Relaxed structures from a DFT study of CH2C(CH)O adsorbed on Ru(10-15)

They can include metastable forms and reference structures, such as a clean host or a free molecule. Learned potentials proposed many of the starting structures, and made any amorphous part.

A slab (C3H3ORu80), relaxed in rev-vdW-DF2 with the first 40 atoms held:
87
Lattice="12.5651 0 0 -1.1695 10.7792 0 0 0 22.5" pbc="T T F"
Ru 6.883 0.747 6
Ru 6.591 3.442 6
Ru 6.299 6.136 6
Ru 6.006 8.831 6
Ru 0.308 0.034 6.134
Ru 0.016 2.728 6.134
Ru -0.276 5.423 6.134
Ru -0.569 8.118 6.134
Ru 4.544 1.856 6.804
Ru 4.252 4.551 6.804
Ru 3.96 7.246 6.804
Ru 3.667 9.941 6.804
Ru 10.535 1.143 6.937
Ru 10.242 3.838 6.937
Ru 9.95 6.533 6.937
Ru 9.657 9.227 6.937
Ru 2.498 0.271 7.607
Ru 2.205 2.966 7.607
Ru 1.913 5.661 7.607
Ru 1.621 8.355 7.607
Ru 8.196 2.252 7.741
Ru 7.903 4.947 7.741
Ru 7.611 7.642 7.741
Ru 7.318 10.337 7.741
Ru 0.159 1.381 8.411
Ru -0.134 4.075 8.411
Ru -0.426 6.77 8.411
Ru -0.718 9.465 8.411
Ru 6.149 0.667 8.544
Ru 5.857 3.362 8.544
Ru 5.564 6.057 8.544
Ru 5.272 8.752 8.544
Ru 10.385 2.49 9.214
Ru 10.092 5.185 9.214
Ru 9.8 7.88 9.214
Ru 9.508 10.574 9.214
Ru 3.81 1.777 9.348
Ru 3.518 4.471 9.348
Ru 3.225 7.166 9.348
Ru 2.933 9.861 9.348
Ru 8.358 0.909 10.025
Ru 8.057 3.594 10.017
Ru 7.762 6.295 10.006
Ru 7.47 8.986 10.013
Ru 1.759 0.191 10.112
Ru 1.471 2.888 10.117
Ru 1.183 5.58 10.113
Ru 0.892 8.279 10.111
Ru 5.995 2.015 10.795
Ru 5.706 4.712 10.797
Ru 5.41 7.399 10.799
Ru 5.119 10.106 10.802
Ru 11.975 1.306 10.931
Ru 11.687 3.997 10.942
Ru 11.381 6.687 10.936
Ru 11.097 9.379 10.94
Ru 3.911 0.423 11.64
Ru 3.632 3.121 11.65
Ru 3.338 5.818 11.631
Ru 3.054 8.505 11.643
Ru 9.33 5.12 11.732
Ru 9.039 7.778 11.732
Ru 9.596 2.433 11.811
Ru 8.716 10.453 11.767
Ru 1.58 1.519 12.342
Ru 1.32 4.248 12.333
Ru 0.987 6.93 12.321
Ru 0.697 9.62 12.334
Ru 7.523 0.811 12.522
Ru 7.223 3.546 12.47
Ru 6.968 6.206 12.471
Ru 6.64 8.861 12.465
Ru 11.907 2.661 13.069
Ru 11.622 5.372 13.087
Ru 11.32 8.019 13.087
Ru 11.048 10.756 13.083
Ru 5.263 1.963 13.234
Ru 5.005 4.638 13.23
Ru 4.718 7.32 13.232
Ru 4.391 9.988 13.237
C 10.067 2.334 13.913
O 9.077 10.696 13.878
C 9.499 1.021 14.124
H 9.603 3.124 14.524
C 8.175 0.791 14.639
H 6.853 10.596 15.115
H 7.726 1.631 15.176

A slab (C3H3ORu80), relaxed in rev-vdW-DF2 with the first 40 atoms held:
87
Lattice="12.5651 0 0 -1.1695 10.7792 0 0 0 22.5" pbc="T T F"
Ru 6.883 0.747 6
Ru 6.591 3.442 6
Ru 6.299 6.136 6
Ru 6.006 8.831 6
Ru 0.308 0.034 6.134
Ru 0.016 2.728 6.134
Ru -0.276 5.423 6.134
Ru -0.569 8.118 6.134
Ru 4.544 1.856 6.804
Ru 4.252 4.551 6.804
Ru 3.96 7.246 6.804
Ru 3.667 9.941 6.804
Ru 10.535 1.143 6.937
Ru 10.242 3.838 6.937
Ru 9.95 6.533 6.937
Ru 9.657 9.227 6.937
Ru 2.498 0.271 7.607
Ru 2.205 2.966 7.607
Ru 1.913 5.661 7.607
Ru 1.621 8.355 7.607
Ru 8.196 2.252 7.741
Ru 7.903 4.947 7.741
Ru 7.611 7.642 7.741
Ru 7.318 10.337 7.741
Ru 0.159 1.381 8.411
Ru -0.134 4.075 8.411
Ru -0.426 6.77 8.411
Ru -0.718 9.465 8.411
Ru 6.149 0.667 8.544
Ru 5.857 3.362 8.544
Ru 5.564 6.057 8.544
Ru 5.272 8.752 8.544
Ru 10.385 2.49 9.214
Ru 10.092 5.185 9.214
Ru 9.8 7.88 9.214
Ru 9.508 10.574 9.214
Ru 3.81 1.777 9.348
Ru 3.518 4.471 9.348
Ru 3.225 7.166 9.348
Ru 2.933 9.861 9.348
Ru 8.351 0.906 10.009
Ru 8.056 3.605 10.011
Ru 7.757 6.297 9.987
Ru 7.472 8.985 10.009
Ru 1.767 0.191 10.113
Ru 1.477 2.883 10.113
Ru 1.18 5.585 10.114
Ru 0.89 8.273 10.111
Ru 5.999 2.008 10.797
Ru 5.704 4.71 10.804
Ru 5.41 7.406 10.804
Ru 5.12 10.105 10.795
Ru 11.967 1.297 10.937
Ru 11.677 4.006 10.95
Ru 11.417 6.696 10.941
Ru 11.097 9.377 10.952
Ru 3.933 0.43 11.635
Ru 3.646 3.119 11.643
Ru 3.342 5.812 11.635
Ru 3.056 8.512 11.648
Ru 9.628 2.413 11.737
Ru 8.752 10.486 11.736
Ru 9.354 5.069 11.774
Ru 9.061 7.833 11.779
Ru 1.579 1.533 12.321
Ru 1.302 4.223 12.33
Ru 1.013 6.928 12.339
Ru 0.709 9.62 12.332
Ru 7.558 0.823 12.47
Ru 7.237 3.481 12.473
Ru 6.946 6.207 12.518
Ru 6.643 8.937 12.474
Ru 11.908 2.64 13.09
Ru 11.668 5.31 13.132
Ru 11.371 8.065 13.128
Ru 11.019 10.774 13.094
Ru 5.317 1.937 13.235
Ru 5.004 4.618 13.236
Ru 4.709 7.34 13.235
Ru 4.435 10.026 13.232
C 8.924 6.423 13.327
H 7.913 6.35 14.03
C 9.999 6.481 14.369
O 10.38 7.69 14.808
H 9.874 4.41 14.997
C 10.533 5.282 14.957
H 11.19 5.428 15.822

A slab (C3H3ORu80), relaxed in rev-vdW-DF2 with the first 40 atoms held:
87
Lattice="12.5651 0 0 -1.1695 10.7792 0 0 0 22.5" pbc="T T F"
Ru 6.883 0.747 6
Ru 6.591 3.442 6
Ru 6.299 6.136 6
Ru 6.006 8.831 6
Ru 0.308 0.034 6.134
Ru 0.016 2.728 6.134
Ru -0.276 5.423 6.134
Ru -0.569 8.118 6.134
Ru 4.544 1.856 6.804
Ru 4.252 4.551 6.804
Ru 3.96 7.246 6.804
Ru 3.667 9.941 6.804
Ru 10.535 1.143 6.937
Ru 10.242 3.838 6.937
Ru 9.95 6.533 6.937
Ru 9.657 9.227 6.937
Ru 2.498 0.271 7.607
Ru 2.205 2.966 7.607
Ru 1.913 5.661 7.607
Ru 1.621 8.355 7.607
Ru 8.196 2.252 7.741
Ru 7.903 4.947 7.741
Ru 7.611 7.642 7.741
Ru 7.318 10.337 7.741
Ru 0.159 1.381 8.411
Ru -0.134 4.075 8.411
Ru -0.426 6.77 8.411
Ru -0.718 9.465 8.411
Ru 6.149 0.667 8.544
Ru 5.857 3.362 8.544
Ru 5.564 6.057 8.544
Ru 5.272 8.752 8.544
Ru 10.385 2.49 9.214
Ru 10.092 5.185 9.214
Ru 9.8 7.88 9.214
Ru 9.508 10.574 9.214
Ru 3.81 1.777 9.348
Ru 3.518 4.471 9.348
Ru 3.225 7.166 9.348
Ru 2.933 9.861 9.348
Ru 8.341 0.91 10.021
Ru 8.07 3.597 10.031
Ru 7.761 6.294 10.007
Ru 7.479 8.994 10.018
Ru 1.765 0.19 10.11
Ru 1.472 2.887 10.105
Ru 1.186 5.578 10.112
Ru 0.891 8.277 10.111
Ru 5.972 2.028 10.765
Ru 5.713 4.714 10.794
Ru 5.419 7.396 10.809
Ru 5.119 10.106 10.796
Ru 11.985 1.285 10.94
Ru 11.684 3.998 10.943
Ru 11.387 6.686 10.935
Ru 11.087 9.393 10.957
Ru 3.926 0.429 11.634
Ru 3.352 5.83 11.633
Ru 3.056 8.499 11.632
Ru 3.634 3.124 11.651
Ru 9.335 5.119 11.74
Ru 9.061 7.777 11.725
Ru 9.602 2.418 11.795
Ru 8.738 10.47 11.795
Ru 1.602 1.547 12.329
Ru 1.298 4.226 12.327
Ru 1 6.92 12.318
Ru 0.718 9.618 12.334
Ru 7.514 0.779 12.526
Ru 7.234 3.524 12.468
Ru 6.969 6.194 12.474
Ru 6.66 8.895 12.482
Ru 11.951 2.663 13.086
Ru 11.618 5.373 13.086
Ru 11.331 8.018 13.093
Ru 11.14 10.746 13.134
Ru 5.312 1.93 13.223
Ru 5.015 4.635 13.229
Ru 4.725 7.321 13.239
Ru 4.373 10.007 13.234
C 7.762 10.727 13.748
O 10.116 2.027 13.908
C 10.078 0.698 14.179
H 7.612 9.815 14.376
C 11.172 0.136 14.94
H 9.809 9.934 15.387
H 11.701 0.833 15.601

A slab (C3H3ORu80), relaxed in rev-vdW-DF2 with the first 40 atoms held:
87
Lattice="12.5651 0 0 -1.1695 10.7792 0 0 0 22.5" pbc="T T F"
Ru 6.883 0.747 6
Ru 6.591 3.442 6
Ru 6.299 6.136 6
Ru 6.006 8.831 6
Ru 0.308 0.034 6.134
Ru 0.016 2.728 6.134
Ru -0.276 5.423 6.134
Ru -0.569 8.118 6.134
Ru 4.544 1.856 6.804
Ru 4.252 4.551 6.804
Ru 3.96 7.246 6.804
Ru 3.667 9.941 6.804
Ru 10.535 1.143 6.937
Ru 10.242 3.838 6.937
Ru 9.95 6.533 6.937
Ru 9.657 9.227 6.937
Ru 2.498 0.271 7.607
Ru 2.205 2.966 7.607
Ru 1.913 5.661 7.607
Ru 1.621 8.355 7.607
Ru 8.196 2.252 7.741
Ru 7.903 4.947 7.741
Ru 7.611 7.642 7.741
Ru 7.318 10.337 7.741
Ru 0.159 1.381 8.411
Ru -0.134 4.075 8.411
Ru -0.426 6.77 8.411
Ru -0.718 9.465 8.411
Ru 6.149 0.667 8.544
Ru 5.857 3.362 8.544
Ru 5.564 6.057 8.544
Ru 5.272 8.752 8.544
Ru 10.385 2.49 9.214
Ru 10.092 5.185 9.214
Ru 9.8 7.88 9.214
Ru 9.508 10.574 9.214
Ru 3.81 1.777 9.348
Ru 3.518 4.471 9.348
Ru 3.225 7.166 9.348
Ru 2.933 9.861 9.348
Ru 8.359 0.9 10.026
Ru 8.056 3.598 10.009
Ru 7.754 6.289 10.001
Ru 7.465 9.003 10.022
Ru 1.767 0.192 10.119
Ru 1.473 2.886 10.112
Ru 1.185 5.585 10.114
Ru 0.883 8.276 10.114
Ru 6 2.015 10.8
Ru 5.712 4.707 10.802
Ru 5.411 7.407 10.805
Ru 5.122 10.097 10.8
Ru 11.976 1.304 10.943
Ru 11.676 3.992 10.934
Ru 11.39 6.697 10.947
Ru 11.105 9.38 10.942
Ru 3.633 3.12 11.635
Ru 3.346 5.812 11.641
Ru 3.042 8.505 11.641
Ru 3.929 0.422 11.651
Ru 9.628 2.429 11.741
Ru 9.332 5.099 11.732
Ru 9.063 7.782 11.678
Ru 8.719 10.491 11.819
Ru 1.607 1.555 12.333
Ru 1.282 4.23 12.324
Ru 0.983 6.924 12.339
Ru 0.715 9.607 12.34
Ru 7.527 0.843 12.477
Ru 7.264 3.503 12.474
Ru 6.946 6.181 12.467
Ru 6.68 8.873 12.513
Ru 11.911 2.676 13.088
Ru 11.591 5.326 13.09
Ru 11.319 8.045 13.128
Ru 11.011 10.75 13.072
Ru 5.303 1.941 13.233
Ru 5.017 4.628 13.232
Ru 4.686 7.302 13.238
Ru 4.41 10.029 13.233
C 9.17 10.376 13.896
O 7.737 8.507 14.314
C 8.937 8.996 14.368
H 9.832 0.362 14.509
C 10.032 8.184 14.859
H 9.729 7.211 15.262
H 10.746 8.732 15.496

A slab (C3H3ORu80), relaxed in rev-vdW-DF2 with the first 40 atoms held:
87
Lattice="12.5651 0 0 -1.1695 10.7792 0 0 0 22.5" pbc="T T F"
Ru 6.883 0.747 6
Ru 6.591 3.442 6
Ru 6.299 6.136 6
Ru 6.006 8.831 6
Ru 0.308 0.034 6.134
Ru 0.016 2.728 6.134
Ru -0.276 5.423 6.134
Ru -0.569 8.118 6.134
Ru 4.544 1.856 6.804
Ru 4.252 4.551 6.804
Ru 3.96 7.246 6.804
Ru 3.667 9.941 6.804
Ru 10.535 1.143 6.937
Ru 10.242 3.838 6.937
Ru 9.95 6.533 6.937
Ru 9.657 9.227 6.937
Ru 2.498 0.271 7.607
Ru 2.205 2.966 7.607
Ru 1.913 5.661 7.607
Ru 1.621 8.355 7.607
Ru 8.196 2.252 7.741
Ru 7.903 4.947 7.741
Ru 7.611 7.642 7.741
Ru 7.318 10.337 7.741
Ru 0.159 1.381 8.411
Ru -0.134 4.075 8.411
Ru -0.426 6.77 8.411
Ru -0.718 9.465 8.411
Ru 6.149 0.667 8.544
Ru 5.857 3.362 8.544
Ru 5.564 6.057 8.544
Ru 5.272 8.752 8.544
Ru 10.385 2.49 9.214
Ru 10.092 5.185 9.214
Ru 9.8 7.88 9.214
Ru 9.508 10.574 9.214
Ru 3.81 1.777 9.348
Ru 3.518 4.471 9.348
Ru 3.225 7.166 9.348
Ru 2.933 9.861 9.348
Ru 8.354 0.899 10.022
Ru 8.054 3.602 10.007
Ru 7.771 6.303 10.023
Ru 7.488 8.988 10.041
Ru 1.761 0.193 10.115
Ru 1.475 2.884 10.113
Ru 1.184 5.579 10.107
Ru 0.885 8.277 10.112
Ru 6 2.019 10.797
Ru 5.707 4.707 10.797
Ru 5.408 7.405 10.799
Ru 5.116 10.103 10.794
Ru 11.974 1.303 10.945
Ru 11.674 3.986 10.936
Ru 11.385 6.687 10.935
Ru 11.097 9.38 10.941
Ru 3.923 0.427 11.646
Ru 3.631 3.121 11.628
Ru 3.341 5.813 11.643
Ru 3.038 8.507 11.637
Ru 9.622 2.429 11.732
Ru 9.335 5.084 11.735
Ru 9.039 7.769 11.84
Ru 8.718 10.514 11.822
Ru 1.602 1.546 12.334
Ru 1.278 4.234 12.32
Ru 1.003 6.918 12.325
Ru 0.716 9.618 12.341
Ru 7.513 0.857 12.472
Ru 7.259 3.518 12.47
Ru 6.932 6.167 12.469
Ru 6.621 8.911 12.496
Ru 11.915 2.677 13.092
Ru 11.623 5.328 13.085
Ru 11.374 8.034 13.091
Ru 11.013 10.739 13.078
Ru 5.293 1.95 13.227
Ru 5.006 4.626 13.229
Ru 4.678 7.294 13.238
Ru 4.375 10.047 13.236
C 9.144 10.489 13.914
C 9.306 7.944 14.042
C 8.526 9.187 14.127
H 9.851 0.514 14.508
H 8.801 7.08 14.494
O 7.264 9.093 14.475
H 10.281 8.076 14.66
